Relaxed structures from a DFT study of the Lu adatom on Lu/Si-terminated CrB-type LuSi(001)

They can include metastable forms and reference structures, such as a clean host or a free molecule. Learned potentials proposed many of the starting structures, and made any amorphous part.

The clean face (6 Lu and 6 Si atoms), relaxed in r2SCAN with the first 4 atoms held:
12
Lattice="4.1351 0 0 2.0676 5.1158 0 0 0 24" pbc="T T F"
Si 2.068 0.805 6.5
Lu 2.068 3.679 6.5
Lu 4.135 1.436 8.374
Si 4.135 4.311 8.374
Si 2.068 0.804 10.308
Lu 2.068 3.678 10.298
Lu 4.135 1.444 12.185
Si 4.135 4.312 12.176
Si 2.068 0.774 14.093
Lu 2.068 3.693 14.109
Lu 4.135 1.416 15.941
Si 4.135 4.498 16.045

A slab (30 Lu and 30 Si atoms), relaxed in r2SCAN with the first 20 atoms held:
60
Lattice="10.3378 5.1158 0 0 10.2317 0 0 0 24" pbc="T T F"
Lu 2.068 3.679 6.5
Lu 6.203 3.679 6.5
Si 0 5.921 6.5
Si 4.135 5.921 6.5
Si 8.27 5.921 6.5
Lu 0 8.795 6.5
Lu 4.135 8.795 6.5
Lu 8.27 8.795 6.5
Si 2.068 11.037 6.5
Si 6.203 11.037 6.5
Lu 0 1.436 8.374
Si 0 4.311 8.374
Si 4.135 4.311 8.374
Si 8.27 4.311 8.374
Lu 2.068 6.552 8.374
Lu 6.203 6.552 8.374
Si 2.068 9.427 8.374
Si 6.203 9.427 8.374
Lu 4.135 11.668 8.374
Lu 8.27 11.668 8.374
Lu 2.068 3.678 10.298
Lu 6.203 3.678 10.298
Si 0 5.92 10.308
Si 4.135 5.92 10.308
Si 8.27 5.92 10.308
Lu 0 8.794 10.298
Lu 4.135 8.794 10.298
Lu 8.27 8.794 10.298
Si 2.068 11.035 10.308
Si 6.203 11.035 10.308
Lu 0 1.444 12.185
Si 0 4.312 12.176
Si 4.135 4.312 12.176
Si 8.27 4.312 12.176
Lu 2.068 6.56 12.185
Lu 6.203 6.56 12.185
Si 2.068 9.428 12.176
Si 6.203 9.428 12.176
Lu 4.135 11.676 12.185
Lu 8.27 11.676 12.185
Lu 2.068 3.693 14.109
Lu 6.203 3.693 14.109
Si 0 5.89 14.093
Si 4.135 5.89 14.093
Si 8.27 5.89 14.093
Lu 0 8.808 14.109
Lu 4.135 8.808 14.109
Lu 8.27 8.808 14.109
Si 2.068 11.006 14.093
Si 6.203 11.006 14.093
Lu 0 1.416 15.941
Lu 2.068 6.532 15.941
Lu 6.203 6.532 15.941
Lu 4.135 11.648 15.941
Lu 8.27 11.648 15.941
Si 0 4.498 16.045
Si 4.135 4.498 16.045
Si 8.27 4.498 16.045
Si 2.068 9.613 16.045
Si 6.203 9.613 16.045

A slab (31 Lu and 30 Si atoms), relaxed in r2SCAN with the first 20 atoms held:
61
Lattice="10.3378 5.1158 0 0 10.2317 0 0 0 24" pbc="T T F"
Lu 2.068 3.679 6.5
Lu 6.203 3.679 6.5
Si 0 5.921 6.5
Si 4.135 5.921 6.5
Si 8.27 5.921 6.5
Lu 0 8.795 6.5
Lu 4.135 8.795 6.5
Lu 8.27 8.795 6.5
Si 2.068 11.037 6.5
Si 6.203 11.037 6.5
Lu 0 1.436 8.374
Si 0 4.311 8.374
Si 4.135 4.311 8.374
Si 8.27 4.311 8.374
Lu 2.068 6.552 8.374
Lu 6.203 6.552 8.374
Si 2.068 9.427 8.374
Si 6.203 9.427 8.374
Lu 4.135 11.668 8.374
Lu 8.27 11.668 8.374
Lu 2.068 3.679 10.304
Lu 6.201 3.684 10.3
Si -0.001 5.918 10.306
Si 4.136 5.918 10.306
Si 8.27 5.925 10.301
Lu 0 8.797 10.3
Lu 4.135 8.797 10.3
Lu 8.272 8.8 10.3
Si 2.067 11.038 10.306
Si 6.203 11.041 10.301
Si 4.142 4.311 12.182
Si 8.268 4.334 12.17
Lu 2.068 6.553 12.183
Lu 6.213 6.58 12.178
Lu 10.336 6.571 12.178
Si 2.067 9.447 12.173
Si 6.205 9.449 12.17
Si 10.331 9.427 12.182
Lu 4.137 11.687 12.178
Lu 8.26 11.696 12.178
Lu 2.068 3.705 14.122
Lu 6.211 3.723 14.104
Si 4.152 5.948 14.072
Si 8.278 5.934 14.091
Lu 4.158 8.833 14.097
Lu 8.262 8.839 14.104
Si 2.068 11.018 14.061
Si 6.194 11.05 14.091
Si 10.321 11.064 14.072
Lu 10.315 13.949 14.098
Lu 2.068 6.633 15.864
Lu 6.22 6.605 15.911
Lu 8.253 11.721 15.911
Lu 0.042 1.385 15.965
Si 8.243 4.537 16.042
Si 2.068 9.555 15.983
Si 6.229 9.653 16.042
Lu 4.093 11.617 15.965
Si 4.153 4.526 16.059
Si 10.32 9.642 16.059
Lu 2.068 3.669 17.559

A slab (31 Lu and 30 Si atoms), relaxed in r2SCAN with the first 20 atoms held:
61
Lattice="10.3378 5.1158 0 0 10.2317 0 0 0 24" pbc="T T F"
Lu 2.068 3.679 6.5
Lu 6.203 3.679 6.5
Si 0 5.921 6.5
Si 4.135 5.921 6.5
Si 8.27 5.921 6.5
Lu 0 8.795 6.5
Lu 4.135 8.795 6.5
Lu 8.27 8.795 6.5
Si 2.068 11.037 6.5
Si 6.203 11.037 6.5
Lu 0 1.436 8.374
Si 0 4.311 8.374
Si 4.135 4.311 8.374
Si 8.27 4.311 8.374
Lu 2.068 6.552 8.374
Lu 6.203 6.552 8.374
Si 2.068 9.427 8.374
Si 6.203 9.427 8.374
Lu 4.135 11.668 8.374
Lu 8.27 11.668 8.374
Lu 2.072 3.679 10.297
Lu 6.194 3.679 10.307
Si 0.006 5.93 10.298
Si 4.133 5.942 10.296
Si 8.26 5.914 10.307
Lu 0.003 8.799 10.297
Lu 4.133 8.798 10.287
Lu 8.272 8.787 10.294
Si 2.07 11.039 10.309
Si 6.209 11.028 10.306
Lu 0.005 1.448 12.197
Si 4.118 4.345 12.188
Si 8.276 4.307 12.161
Lu 6.177 6.53 12.21
Lu 2.079 6.575 12.179
Si 2.071 9.444 12.183
Si 6.219 9.402 12.167
Si 10.334 9.44 12.164
Lu 4.149 11.667 12.17
Lu 8.279 11.668 12.183
Lu 2.026 3.689 14.011
Lu 6.192 3.666 14.025
Si 6.243 10.938 14.044
Si 8.26 5.877 14.123
Lu 4.145 8.791 14.097
Lu 8.328 8.781 14.112
Si 2.111 11.036 14.069
Si 10.314 11.022 14.093
Lu 10.324 13.934 14.074
Si 4.061 5.796 14.254
Lu 0.045 1.476 15.927
Lu 1.956 6.854 15.858
Lu 6.234 6.488 15.996
Si 6.3 9.491 15.993
Si 2.064 9.702 16.021
Lu 4.337 11.522 16.019
Lu 8.199 11.66 16
Si 8.351 4.418 16.088
Si 0.237 4.545 16.095
Lu 3.587 4.368 16.771
Si 6.197 3.59 16.852
